Relaxed structures from a DFT study of Zr in place of Ti at the 180° domain wall on (100) in tetragonal PbTiO3

They can include metastable forms and reference structures, such as a clean host or a free molecule. Learned potentials proposed many of the starting structures, and made any amorphous part.

The defect with the wall at one place (O108Pb36Ti35Zr), relaxed in r2SCAN+rVV10:
180
Lattice="8.2658 0 0 0 7.8106 0 0.0004 0.0001 35.1343" pbc="T T T"
Pb 4.096 0.193 0.016
Pb 8.232 0.193 0.015
O 2.036 1.867 0.013
O 6.168 1.869 0.013
Pb 4.098 4.098 0.015
Pb 8.232 4.098 0.013
O 2.035 5.773 0.014
O 6.168 5.772 0.013
O 0.071 1.921 1.929
O 4.205 1.921 1.929
O 0.071 5.827 1.929
O 4.204 5.826 1.929
Ti 1.884 2.008 1.953
Ti 6.017 2.008 1.953
O 2.143 3.88 1.972
O 6.276 3.88 1.972
Ti 1.883 5.914 1.954
Ti 6.017 5.913 1.952
O 2.144 7.785 1.971
O 6.276 7.786 1.971
Pb 3.767 0.034 3.907
Pb 7.9 0.033 3.907
O 2.184 1.924 3.908
O 6.317 1.924 3.908
Pb 3.767 3.939 3.907
Pb 7.9 3.939 3.907
O 2.184 5.83 3.908
O 6.317 5.83 3.908
O 0.088 1.934 5.852
O 4.222 1.934 5.853
Ti 1.861 1.959 5.854
Ti 5.995 1.959 5.853
O 2.184 3.891 5.852
O 6.316 3.891 5.852
O 0.088 5.839 5.852
O 4.221 5.839 5.852
Ti 1.861 5.865 5.853
Ti 5.994 5.865 5.853
O 2.183 7.796 5.852
O 6.317 7.796 5.853
Pb 3.767 0.035 7.8
Pb 7.899 0.034 7.801
O 2.183 1.925 7.797
O 6.316 1.924 7.798
Pb 3.767 3.939 7.8
Pb 7.899 3.94 7.801
O 2.183 5.829 7.797
O 6.316 5.83 7.798
O 2.141 3.88 9.733
O 6.274 3.88 9.733
O 2.141 7.785 9.732
O 6.273 7.786 9.734
O 0.069 1.921 9.777
O 4.203 1.921 9.775
Ti 1.882 2.008 9.755
Ti 6.016 2.008 9.753
O 0.069 5.826 9.774
O 4.203 5.826 9.775
Ti 1.881 5.913 9.75
Ti 6.015 5.914 9.754
Pb 4.097 0.193 11.691
Pb 8.239 0.194 11.698
O 2.035 1.866 11.691
O 6.162 1.87 11.694
Pb 4.099 4.096 11.689
Pb 8.234 4.097 11.695
O 2.031 5.774 11.688
O 6.163 5.771 11.693
O 3.998 1.921 13.612
O 8.126 1.922 13.605
Ti 2.187 2.007 13.638
Ti 6.313 2.008 13.629
O 1.925 3.88 13.645
O 3.996 5.827 13.607
O 8.126 5.828 13.605
Ti 2.183 5.912 13.626
Ti 6.314 5.913 13.632
O 1.924 7.786 13.646
O 6.055 3.88 13.656
O 6.055 7.786 13.654
Pb 0.304 0.031 15.585
Pb 4.43 0.024 15.587
O 1.886 1.927 15.586
O 6.019 1.925 15.596
Pb 0.303 3.93 15.585
Pb 4.428 3.942 15.587
O 1.882 5.83 15.573
O 6.007 5.833 15.589
O 3.989 1.938 17.541
O 8.101 1.937 17.547
Ti 2.219 1.951 17.546
Ti 6.323 1.95 17.529
O 1.879 3.885 17.519
O 3.983 5.842 17.53
O 8.104 5.843 17.501
Ti 2.208 5.857 17.515
Ti 6.337 5.855 17.537
O 1.879 7.803 17.519
O 6.017 3.89 17.55
O 6.016 7.799 17.552
O 1.851 5.842 19.416
Pb 0.267 0.034 19.459
O 1.882 1.938 19.488
O 6.021 1.939 19.505
Pb 0.268 3.862 19.458
Pb 4.469 3.9 19.51
O 6.052 5.843 19.494
Pb 4.468 7.805 19.509
O 1.828 0.065 21.471
Ti 2.21 1.942 21.473
O 3.986 1.941 21.473
Ti 6.339 1.942 21.472
O 8.099 1.939 21.472
O 1.827 3.817 21.471
O 6.04 3.886 21.473
Zr 2.169 5.847 21.473
O 4.133 5.844 21.471
Ti 6.316 5.847 21.472
O 8.112 5.845 21.471
O 6.039 7.805 21.471
O 6.021 1.939 23.439
Pb 4.468 3.894 23.436
O 6.053 5.846 23.45
Pb 4.468 7.801 23.436
Pb 0.267 0.031 23.49
O 1.883 1.941 23.455
Pb 0.267 3.857 23.489
O 1.852 5.844 23.528
Ti 2.22 1.943 25.4
O 3.99 1.94 25.398
Ti 6.324 1.943 25.414
O 8.101 1.94 25.391
O 1.881 3.886 25.427
O 6.019 3.891 25.394
Ti 2.21 5.848 25.429
O 3.983 5.845 25.412
Ti 6.338 5.848 25.406
O 8.104 5.845 25.439
O 1.881 7.805 25.425
O 6.018 7.8 25.395
O 1.886 1.938 27.36
O 6.019 1.938 27.351
Pb 0.305 3.897 27.363
Pb 4.431 3.908 27.359
O 1.881 5.844 27.374
O 6.007 5.843 27.358
Pb 0.305 7.808 27.363
Pb 4.431 7.799 27.359
O 3.981 1.937 29.308
O 8.109 1.937 29.313
Ti 2.21 1.951 29.304
Ti 6.338 1.951 29.311
O 1.886 3.891 29.309
O 6.016 3.891 29.302
O 3.979 5.842 29.313
O 8.11 5.842 29.313
Ti 2.206 5.856 29.316
Ti 6.339 5.856 29.308
O 1.886 7.798 29.31
O 6.016 7.798 29.302
Pb 0.301 0.033 31.256
Pb 4.434 0.03 31.256
O 1.885 1.927 31.253
O 6.018 1.926 31.251
Pb 0.301 3.932 31.256
Pb 4.433 3.936 31.255
O 1.883 5.831 31.256
O 6.017 5.832 31.252
O 3.999 1.922 33.23
O 8.13 1.922 33.23
Ti 2.187 2.008 33.207
Ti 6.317 2.008 33.21
O 1.927 3.881 33.19
O 6.06 3.881 33.187
O 3.998 5.827 33.231
O 8.131 5.827 33.233
Ti 2.185 5.913 33.21
Ti 6.318 5.914 33.209
O 1.928 7.786 33.189
O 6.06 7.786 33.187

The defect with the wall at one place (O108Pb36Ti35Zr), relaxed in r2SCAN+rVV10:
180
Lattice="8.2658 0 0 0 7.8106 0 0.0004 0.0001 35.1343" pbc="T T T"
O 0.074 1.922 1.901
O 4.212 1.923 1.895
Ti 1.885 2.008 1.927
Ti 6.025 2.008 1.918
O 2.147 3.881 1.934
O 6.282 3.88 1.945
O 0.076 5.827 1.896
O 4.212 5.829 1.894
Ti 1.889 5.913 1.915
Ti 6.024 5.914 1.921
O 2.148 7.787 1.934
O 6.283 7.787 1.943
Pb 3.768 0.032 3.874
Pb 7.907 0.023 3.876
O 2.186 1.927 3.875
O 6.319 1.926 3.885
Pb 3.77 3.931 3.873
Pb 7.909 3.943 3.876
O 2.191 5.831 3.862
O 6.331 5.833 3.878
O 0.083 1.938 5.832
O 4.237 1.937 5.837
Ti 1.854 1.951 5.835
Ti 6.015 1.951 5.818
O 2.194 3.886 5.808
O 6.321 3.891 5.84
O 0.09 5.843 5.819
O 4.234 5.843 5.79
Ti 1.864 5.857 5.805
Ti 6.001 5.856 5.826
O 2.193 7.804 5.809
O 6.322 7.799 5.841
Pb 3.806 0.035 7.748
Pb 3.806 3.862 7.746
O 2.222 5.843 7.706
O 2.191 1.939 7.778
O 6.317 1.939 7.795
Pb 7.869 3.9 7.8
O 6.286 5.843 7.783
Pb 7.869 7.806 7.799
O 2.246 0.065 9.761
O 0.087 1.94 9.762
Ti 1.863 1.942 9.762
O 4.239 1.94 9.762
Ti 5.999 1.943 9.762
O 2.246 3.817 9.761
O 6.298 3.886 9.762
Zr 1.904 5.848 9.762
O 4.227 5.846 9.762
Ti 6.022 5.849 9.762
O 8.206 5.844 9.762
O 6.299 7.805 9.761
O 2.191 1.94 11.745
O 6.317 1.94 11.729
Pb 7.87 3.896 11.725
O 6.285 5.845 11.74
Pb 7.87 7.803 11.726
Pb 3.806 0.03 11.779
Pb 3.806 3.858 11.779
O 2.221 5.845 11.818
O 0.084 1.94 13.688
Ti 1.853 1.943 13.688
O 4.238 1.94 13.682
Ti 6.014 1.943 13.704
O 2.193 3.887 13.716
O 6.32 3.892 13.684
O 0.09 5.845 13.701
Ti 1.863 5.849 13.718
O 4.235 5.846 13.729
Ti 6.001 5.848 13.697
O 2.193 7.805 13.716
O 6.321 7.8 13.684
O 2.187 1.939 15.65
O 6.321 1.938 15.64
Pb 7.909 3.907 15.649
O 6.332 5.844 15.648
Pb 7.908 7.799 15.65
Pb 3.769 3.898 15.652
O 2.192 5.844 15.664
Pb 3.768 7.808 15.652
O 0.092 1.938 17.598
O 4.23 1.938 17.603
Ti 1.864 1.951 17.593
Ti 6.001 1.951 17.601
O 2.187 3.892 17.6
O 6.323 3.891 17.592
O 0.094 5.843 17.603
O 4.229 5.843 17.603
Ti 1.867 5.856 17.605
Ti 6 5.856 17.599
O 2.187 7.798 17.6
O 6.324 7.798 17.592
Pb 3.772 0.032 19.545
Pb 7.906 0.029 19.545
O 2.188 1.927 19.543
O 6.321 1.927 19.54
Pb 3.773 3.932 19.545
Pb 7.906 3.935 19.545
O 2.19 5.832 19.546
O 6.322 5.832 19.541
O 0.074 1.922 21.52
O 4.209 1.922 21.52
Ti 1.887 2.008 21.496
Ti 6.022 2.008 21.5
O 2.147 3.881 21.479
O 6.279 3.881 21.477
O 0.076 5.827 21.52
O 4.209 5.828 21.523
Ti 1.888 5.913 21.5
Ti 6.021 5.913 21.498
O 2.147 7.786 21.48
O 6.28 7.786 21.477
Pb 4.102 0.193 23.436
Pb 8.24 0.193 23.439
O 2.038 1.868 23.437
O 6.171 1.869 23.436
Pb 4.106 4.098 23.438
Pb 8.24 4.098 23.439
O 2.038 5.774 23.438
O 6.172 5.773 23.437
O 4.002 1.922 25.353
O 8.135 1.922 25.352
Ti 2.19 2.009 25.376
Ti 6.322 2.009 25.376
O 1.93 3.881 25.395
O 6.064 3.881 25.395
O 4.002 5.827 25.353
O 8.135 5.827 25.353
Ti 2.19 5.914 25.377
Ti 6.322 5.914 25.376
O 1.931 7.786 25.395
O 6.064 7.786 25.395
Pb 0.305 0.035 27.33
Pb 4.439 0.035 27.33
O 1.889 1.925 27.331
O 6.022 1.925 27.331
Pb 0.306 3.94 27.33
Pb 4.439 3.94 27.33
O 1.889 5.83 27.331
O 6.022 5.83 27.331
O 3.985 1.934 29.276
O 8.117 1.934 29.276
Ti 2.212 1.96 29.277
Ti 6.344 1.96 29.276
O 1.889 3.891 29.275
O 6.022 3.891 29.276
O 3.984 5.84 29.276
O 8.118 5.84 29.275
Ti 2.211 5.865 29.276
Ti 6.345 5.865 29.276
O 1.89 7.796 29.275
O 6.022 7.796 29.275
Pb 0.306 0.036 31.224
Pb 4.439 0.034 31.224
O 1.889 1.925 31.221
O 6.022 1.924 31.221
Pb 0.306 3.939 31.223
Pb 4.44 3.94 31.223
O 1.89 5.83 31.22
O 6.023 5.831 31.221
O 4.004 1.922 33.2
O 8.135 1.921 33.198
Ti 2.191 2.009 33.178
Ti 6.322 2.008 33.176
O 1.931 3.881 33.156
O 6.065 3.88 33.156
O 4.004 5.826 33.197
O 8.136 5.827 33.199
Ti 2.192 5.913 33.174
Ti 6.323 5.915 33.177
O 1.932 7.786 33.155
O 6.066 7.786 33.157
Pb 4.098 0.194 35.122
Pb 8.243 0.194 35.113
O 2.037 1.867 35.114
O 6.175 1.871 35.117
Pb 4.107 4.098 35.117
Pb 8.24 4.098 35.112
O 2.041 5.775 35.111
O 6.175 5.771 35.116

The defect with the wall at one place (O108Pb36Ti35Zr), relaxed in r2SCAN+rVV10:
180
Lattice="8.2658 0 0 0 7.8106 0 0.0004 0.0001 35.1343" pbc="T T T"
Pb 4.097 0.195 0.005
Pb 8.232 0.192 0.003
O 2.039 1.869 0.002
O 6.17 1.869 0.001
Pb 4.1 4.097 0.003
Pb 8.233 4.101 0.002
O 2.037 5.774 0.001
O 6.172 5.773 0.002
O 0.073 1.923 1.917
O 4.207 1.923 1.917
Ti 1.885 2.009 1.942
Ti 6.019 2.01 1.941
O 0.074 5.828 1.918
O 4.206 5.828 1.917
Ti 1.886 5.914 1.941
Ti 6.018 5.915 1.942
O 2.146 3.882 1.959
O 6.278 3.882 1.96
O 2.146 7.787 1.959
O 6.279 7.787 1.959
Pb 3.769 0.036 3.896
Pb 7.902 0.034 3.896
O 2.186 1.926 3.896
O 6.319 1.926 3.896
Pb 3.769 3.939 3.895
Pb 7.902 3.941 3.895
O 2.187 5.832 3.895
O 6.319 5.832 3.896
O 0.09 1.935 5.842
O 4.224 1.935 5.841
Ti 1.863 1.961 5.844
Ti 5.997 1.96 5.841
O 2.186 3.891 5.84
O 6.318 3.892 5.842
O 0.09 5.841 5.839
O 4.224 5.84 5.841
Ti 1.863 5.866 5.84
Ti 5.996 5.866 5.843
O 2.186 7.797 5.84
O 6.319 7.797 5.841
Pb 3.77 0.037 7.789
Pb 7.899 0.035 7.792
O 2.187 1.925 7.786
O 6.317 1.924 7.788
Pb 3.77 3.94 7.789
Pb 7.898 3.941 7.79
O 2.184 5.831 7.783
O 6.319 5.832 7.787
Ti 1.883 2.009 9.746
Ti 6.02 2.01 9.744
O 2.143 3.881 9.719
O 6.276 3.88 9.721
Ti 1.881 5.913 9.734
Ti 6.017 5.916 9.748
O 2.146 7.787 9.722
O 6.275 7.787 9.725
O 0.072 1.921 9.766
O 4.207 1.921 9.767
O 0.069 5.828 9.766
O 4.203 5.827 9.76
Pb 4.079 0.192 11.673
Pb 8.252 0.195 11.694
O 2.043 1.864 11.681
O 6.169 1.874 11.691
Pb 4.09 4.106 11.678
Pb 8.241 4.104 11.685
O 2.041 5.772 11.667
O 6.154 5.769 11.684
O 4.011 1.924 13.611
O 8.121 1.913 13.621
Ti 2.201 2.012 13.64
Ti 6.299 2.007 13.615
O 1.918 3.874 13.62
O 4.003 5.825 13.601
O 8.122 5.83 13.569
Ti 2.188 5.919 13.611
Ti 6.311 5.914 13.625
O 1.923 7.792 13.624
O 6.066 3.879 13.664
O 6.059 7.787 13.662
O 1.852 5.822 15.512
Pb 4.469 0.035 15.606
Pb 0.26 0.081 15.557
O 1.886 1.929 15.585
O 6.025 1.924 15.604
Pb 0.261 3.902 15.551
Pb 4.472 3.937 15.609
O 6.058 5.831 15.592
O 1.828 0.067 17.568
Ti 2.209 1.948 17.566
O 3.986 1.938 17.561
O 8.101 1.936 17.558
Ti 6.339 1.953 17.566
O 1.825 3.819 17.568
O 6.042 3.884 17.568
O 4.133 5.835 17.56
O 8.112 5.841 17.562
Zr 2.168 5.854 17.566
Ti 6.316 5.86 17.564
O 6.038 7.803 17.568
O 6.022 1.937 19.534
Pb 4.47 3.903 19.53
O 6.051 5.843 19.545
Pb 4.469 7.808 19.535
Pb 0.269 0.036 19.588
O 1.883 1.941 19.55
Pb 0.269 3.865 19.584
O 1.852 5.843 19.623
Ti 2.22 1.945 21.493
O 3.99 1.94 21.494
Ti 6.325 1.945 21.508
O 8.101 1.94 21.486
O 1.881 3.887 21.521
O 6.019 3.892 21.49
Ti 2.21 5.849 21.524
O 3.983 5.846 21.505
Ti 6.338 5.849 21.501
O 8.104 5.846 21.532
O 1.881 7.806 21.519
O 6.018 7.8 21.488
O 6.018 1.939 23.445
O 1.886 1.94 23.454
Pb 0.304 3.895 23.459
Pb 4.43 3.904 23.454
O 1.882 5.846 23.468
O 6.008 5.846 23.452
Pb 0.304 7.806 23.46
Pb 4.43 7.797 23.454
Ti 2.21 1.944 25.398
O 3.981 1.94 25.398
Ti 6.338 1.944 25.404
O 8.109 1.94 25.402
O 1.887 3.893 25.405
O 6.016 3.893 25.397
Ti 2.207 5.849 25.41
O 3.978 5.846 25.404
Ti 6.339 5.849 25.401
O 8.109 5.846 25.403
O 1.886 7.799 25.405
O 6.016 7.799 25.399
O 1.883 1.939 27.349
O 6.016 1.939 27.347
Pb 4.434 3.903 27.349
O 6.015 5.843 27.348
Pb 4.434 7.807 27.349
Pb 0.301 3.899 27.352
O 1.881 5.844 27.352
Pb 0.301 7.809 27.351
O 3.981 1.938 29.3
O 8.112 1.938 29.3
Ti 2.209 1.952 29.297
Ti 6.34 1.952 29.299
O 1.886 3.893 29.295
O 6.019 3.892 29.294
O 3.98 5.843 29.301
O 8.112 5.843 29.301
Ti 2.208 5.857 29.301
Ti 6.341 5.857 29.298
O 1.886 7.798 29.296
O 6.019 7.798 29.293
Pb 0.302 0.031 31.245
Pb 4.435 0.031 31.245
O 1.886 1.927 31.241
O 6.02 1.926 31.241
Pb 0.302 3.935 31.244
Pb 4.435 3.936 31.244
O 1.886 5.832 31.242
O 6.018 5.832 31.241
O 4 1.922 33.218
O 8.133 1.923 33.22
Ti 2.187 2.009 33.197
Ti 6.32 2.009 33.198
O 1.93 3.881 33.177
O 6.062 3.881 33.176
O 4 5.828 33.219
O 8.132 5.827 33.219
Ti 2.188 5.914 33.198
Ti 6.319 5.914 33.197
O 1.929 7.786 33.177
O 6.064 7.787 33.176

The defect with the wall at one place (O108Pb36Ti35Zr), relaxed in r2SCAN+rVV10:
180
Lattice="8.2658 0 0 0 7.8106 0 0.0004 0.0001 35.1343" pbc="T T T"
Pb 4.101 0.193 0
Pb 8.239 0.192 -0.003
O 2.031 1.871 0.003
O 6.164 1.871 0.003
Pb 4.102 4.098 -0.001
Pb 8.238 4.098 -0.003
O 2.031 5.775 0.003
O 6.164 5.775 0.003
O 0.071 1.923 1.921
O 4.205 1.923 1.919
Ti 1.883 2.008 1.941
Ti 6.017 2.009 1.939
O 0.071 5.828 1.921
O 4.204 5.829 1.919
Ti 1.884 5.914 1.94
Ti 6.017 5.914 1.939
O 2.142 3.882 1.962
O 6.275 3.882 1.963
O 2.142 7.787 1.961
O 6.275 7.787 1.963
Pb 3.771 0.032 3.891
Pb 7.905 0.031 3.89
O 2.187 1.927 3.896
O 6.32 1.927 3.898
Pb 3.771 3.935 3.89
Pb 7.905 3.937 3.89
O 2.188 5.833 3.896
O 6.321 5.833 3.898
O 0.094 1.938 5.839
O 4.229 1.938 5.837
Ti 1.867 1.953 5.84
Ti 6.001 1.953 5.836
O 2.189 3.893 5.841
O 6.323 3.893 5.846
O 0.095 5.843 5.837
O 4.229 5.843 5.836
Ti 1.867 5.858 5.836
Ti 6 5.858 5.837
O 2.189 7.798 5.843
O 6.323 7.799 5.846
Pb 3.774 0.002 7.783
Pb 7.91 0 7.782
O 2.194 1.939 7.787
O 6.327 1.938 7.792
Pb 3.774 3.903 7.783
Pb 7.909 3.906 7.782
O 2.195 5.841 7.784
O 6.33 5.843 7.79
O 0.099 1.937 9.745
O 4.234 1.938 9.737
Ti 1.873 1.952 9.742
Ti 6.004 1.952 9.731
O 2.192 3.892 9.733
O 6.33 3.893 9.741
O 0.101 5.843 9.741
O 4.236 5.844 9.732
Ti 1.874 5.857 9.729
Ti 6.005 5.857 9.733
O 2.192 7.798 9.727
O 6.332 7.8 9.739
Pb 3.767 0.028 11.68
Pb 7.924 0.032 11.665
O 2.191 1.921 11.68
O 6.333 1.927 11.69
Pb 3.769 3.931 11.682
Pb 7.921 3.934 11.668
O 2.202 5.837 11.665
O 6.337 5.837 11.684
Ti 6.038 2.001 13.629
O 2.165 3.878 13.582
O 6.301 3.879 13.638
Ti 1.873 5.905 13.622
Ti 6.047 5.918 13.629
O 2.174 7.791 13.607
O 6.301 7.794 13.643
O 0.08 1.926 13.683
O 4.228 1.913 13.666
Ti 1.887 2.01 13.66
O 0.07 5.829 13.656
O 4.243 5.83 13.65
Pb 4.063 0.205 15.522
O 2.119 5.772 15.505
Pb 8.13 0.207 15.608
O 2.093 1.879 15.59
O 6.202 1.876 15.595
Pb 4.129 4.119 15.552
Pb 8.08 4.067 15.589
O 6.209 5.759 15.585
Ti 2.212 1.973 17.544
O 4.14 5.783 17.521
O 8.124 5.833 17.514
O 1.889 0.077 17.614
O 4.024 1.928 17.553
O 8.106 1.906 17.552
Ti 6.3 2.006 17.569
O 1.869 3.816 17.613
O 6.107 3.869 17.58
Zr 2.11 5.874 17.563
Ti 6.253 5.926 17.57
O 6.076 7.785 17.574
O 6.017 1.921 19.54
Pb 4.455 3.936 19.528
O 6.045 5.836 19.541
Pb 4.446 0.041 19.55
Pb 0.267 0.085 19.575
O 1.882 1.941 19.568
Pb 0.27 3.877 19.576
O 1.859 5.833 19.632
O 3.99 1.936 21.488
O 8.096 1.939 21.487
Ti 2.216 1.953 21.492
Ti 6.318 1.955 21.511
O 1.878 3.889 21.536
O 6.014 3.893 21.492
O 3.98 5.844 21.504
O 8.1 5.848 21.535
Ti 2.204 5.858 21.522
Ti 6.335 5.858 21.5
O 1.881 7.807 21.529
O 6.007 7.8 21.492
O 6.014 1.94 23.448
Pb 0.302 -0.001 23.455
O 1.881 1.94 23.462
Pb 0.302 3.9 23.457
Pb 4.426 3.912 23.455
O 1.876 5.848 23.475
O 6.003 5.845 23.454
Pb 4.426 7.799 23.456
Ti 2.206 1.946 25.396
O 3.977 1.942 25.402
Ti 6.334 1.946 25.405
O 8.103 1.942 25.409
O 1.882 3.895 25.412
O 6.011 3.895 25.401
O 3.974 5.847 25.406
O 8.105 5.848 25.409
Ti 2.202 5.851 25.409
Ti 6.336 5.851 25.403
O 1.883 7.801 25.413
O 6.011 7.801 25.401
Pb 0.298 0 27.348
Pb 0.298 3.899 27.348
Pb 4.429 3.903 27.348
Pb 4.429 7.807 27.349
O 1.879 1.942 27.354
O 6.012 1.941 27.35
O 1.878 5.845 27.357
O 6.011 5.846 27.351
O 3.977 1.94 29.303
O 8.107 1.94 29.305
Ti 2.205 1.953 29.297
Ti 6.336 1.953 29.3
O 1.882 3.894 29.301
O 6.014 3.894 29.297
O 3.975 5.845 29.304
O 8.108 5.845 29.306
Ti 2.203 5.858 29.3
Ti 6.337 5.858 29.299
O 1.882 7.8 29.3
O 6.014 7.8 29.297
Pb 0.298 0.032 31.241
Pb 4.431 0.031 31.241
O 1.881 1.929 31.245
O 6.015 1.929 31.243
Pb 0.298 3.935 31.241
Pb 4.43 3.937 31.241
O 1.881 5.834 31.245
O 6.014 5.834 31.244
O 3.996 1.925 33.222
O 8.128 1.925 33.223
Ti 2.183 2.01 33.196
Ti 6.315 2.01 33.198
O 1.924 3.883 33.181
O 6.056 3.883 33.18
O 3.995 5.83 33.222
O 8.128 5.83 33.223
Ti 2.183 5.915 33.197
Ti 6.316 5.915 33.197
O 1.923 7.788 33.182
O 6.056 7.788 33.18

The defect with the wall at one place (O108Pb36Ti35Zr), relaxed in r2SCAN+rVV10:
180
Lattice="8.2658 0 0 0 7.8106 0 0.0004 0.0001 35.1343" pbc="T T T"
Pb 4.101 0.193 0.007
Pb 8.238 0.193 0.004
O 2.042 1.869 0.001
O 6.175 1.871 0.001
Pb 4.102 4.098 0.006
Pb 8.237 4.098 0.005
O 2.042 5.776 0.001
O 6.175 5.775 0.001
O 0.078 1.924 1.916
O 4.212 1.925 1.916
Ti 1.891 2.01 1.942
Ti 6.024 2.01 1.941
O 0.079 5.83 1.916
O 4.212 5.83 1.916
Ti 1.891 5.915 1.941
Ti 6.024 5.915 1.941
O 2.15 3.883 1.957
O 6.284 3.883 1.959
O 2.151 7.788 1.958
O 6.283 7.788 1.958
Pb 3.776 0.032 3.897
Pb 7.91 0.031 3.897
O 2.193 1.929 3.894
O 6.325 1.929 3.895
Pb 3.776 3.936 3.897
Pb 7.91 3.937 3.896
O 2.193 5.834 3.893
O 6.326 5.834 3.895
O 0.098 1.939 5.835
O 4.233 1.94 5.834
Ti 1.87 1.953 5.841
Ti 6.005 1.953 5.838
O 2.192 3.894 5.838
O 6.326 3.894 5.841
O 0.099 5.845 5.834
O 4.232 5.845 5.833
Ti 1.871 5.858 5.838
Ti 6.003 5.858 5.84
O 2.192 7.8 5.838
O 6.326 7.8 5.841
Pb 3.777 0 7.789
O 2.195 1.941 7.784
O 6.329 1.94 7.788
Pb 3.777 3.9 7.789
Pb 7.912 3.903 7.79
O 2.197 5.846 7.782
O 6.33 5.846 7.787
Pb 7.912 7.807 7.789
O 0.098 1.942 9.736
Ti 1.869 1.946 9.742
O 4.237 1.942 9.73
Ti 6.007 1.946 9.733
O 2.192 3.895 9.727
O 6.329 3.895 9.737
O 0.1 5.847 9.732
O 4.236 5.848 9.73
Ti 1.872 5.851 9.729
Ti 6.005 5.851 9.736
O 2.192 7.801 9.726
O 6.329 7.801 9.738
Pb 3.773 -0.001 11.681
O 2.194 1.94 11.677
O 6.327 1.94 11.691
Pb 3.774 3.9 11.68
Pb 7.915 3.911 11.683
O 2.199 5.848 11.664
O 6.337 5.845 11.684
Pb 7.915 7.801 11.681
O 0.086 1.936 13.649
Ti 1.859 1.954 13.646
Ti 6.022 1.955 13.628
O 2.197 3.889 13.603
O 6.326 3.893 13.647
O 0.095 5.844 13.635
O 4.242 5.848 13.604
Ti 1.871 5.858 13.616
Ti 6.006 5.858 13.638
O 2.194 7.807 13.611
O 6.334 7.8 13.646
O 4.244 1.939 13.652
O 2.217 5.833 15.506
Pb 7.895 0.041 15.587
Pb 3.808 0.084 15.561
O 2.192 1.942 15.572
O 6.325 1.921 15.599
Pb 3.805 3.878 15.561
Pb 7.886 3.936 15.611
O 6.296 5.836 15.597
O 2.188 0.077 17.526
O 2.207 3.816 17.529
O 0.052 1.928 17.585
O 4.237 1.906 17.587
Ti 1.863 1.973 17.591
Ti 6.043 2.005 17.569
O 6.234 3.87 17.557
O 4.218 5.834 17.626
O 8.202 5.785 17.615
Zr 1.966 5.874 17.575
Ti 6.09 5.925 17.568
O 6.265 7.785 17.566
Pb 4.21 0.205 19.525
O 1.982 1.878 19.549
O 6.14 1.878 19.543
Pb 4.262 4.065 19.546
Pb 0.016 0.204 19.617
Pb 8.216 4.117 19.59
O 1.956 5.776 19.633
O 6.134 5.758 19.553
O 3.996 1.925 21.456
O 8.113 1.914 21.473
Ti 2.19 2.008 21.477
Ti 6.304 2 21.507
O 6.04 3.879 21.501
O 4.005 5.83 21.482
O 8.099 5.829 21.488
Ti 2.203 5.904 21.516
Ti 6.295 5.918 21.508
O 1.901 7.792 21.534
O 6.042 7.794 21.496
O 1.911 3.878 21.554
O 6.009 1.927 23.448
Pb 0.309 0.028 23.458
Pb 4.418 0.032 23.471
O 1.885 1.923 23.459
Pb 0.306 3.93 23.457
Pb 4.422 3.934 23.469
O 1.874 5.835 23.473
O 6.004 5.837 23.455
O 3.977 1.937 25.395
O 8.107 1.938 25.401
Ti 2.204 1.953 25.396
Ti 6.337 1.952 25.406
O 1.883 3.891 25.407
O 6.011 3.892 25.398
O 3.975 5.843 25.399
O 8.105 5.843 25.406
Ti 2.202 5.858 25.409
Ti 6.336 5.858 25.405
O 1.884 7.798 25.411
O 6.009 7.799 25.4
O 6.014 1.938 27.347
O 6.011 5.842 27.349
Pb 0.301 0.003 27.355
Pb 4.431 0.001 27.355
O 1.881 1.938 27.351
Pb 0.301 3.904 27.354
Pb 4.432 3.907 27.355
O 1.88 5.841 27.354
O 3.981 1.938 29.3
O 8.111 1.938 29.302
Ti 2.208 1.953 29.297
Ti 6.34 1.953 29.302
O 1.886 3.893 29.297
O 6.018 3.893 29.294
O 3.979 5.843 29.301
O 8.112 5.843 29.302
Ti 2.207 5.858 29.302
Ti 6.34 5.858 29.301
O 1.886 7.798 29.296
O 6.018 7.798 29.293
Pb 0.303 0.032 31.247
Pb 4.436 0.031 31.247
O 1.887 1.927 31.242
O 6.02 1.927 31.241
Pb 0.303 3.936 31.247
Pb 4.435 3.937 31.247
O 1.887 5.832 31.243
O 6.02 5.833 31.241
O 4.003 1.923 33.218
O 8.135 1.923 33.219
Ti 2.191 2.009 33.197
Ti 6.323 2.009 33.199
O 1.932 3.882 33.177
O 6.065 3.882 33.175
O 4.003 5.828 33.218
O 8.135 5.828 33.219
Ti 2.19 5.914 33.198
Ti 6.323 5.914 33.199
O 1.932 7.787 33.177
O 6.065 7.787 33.176
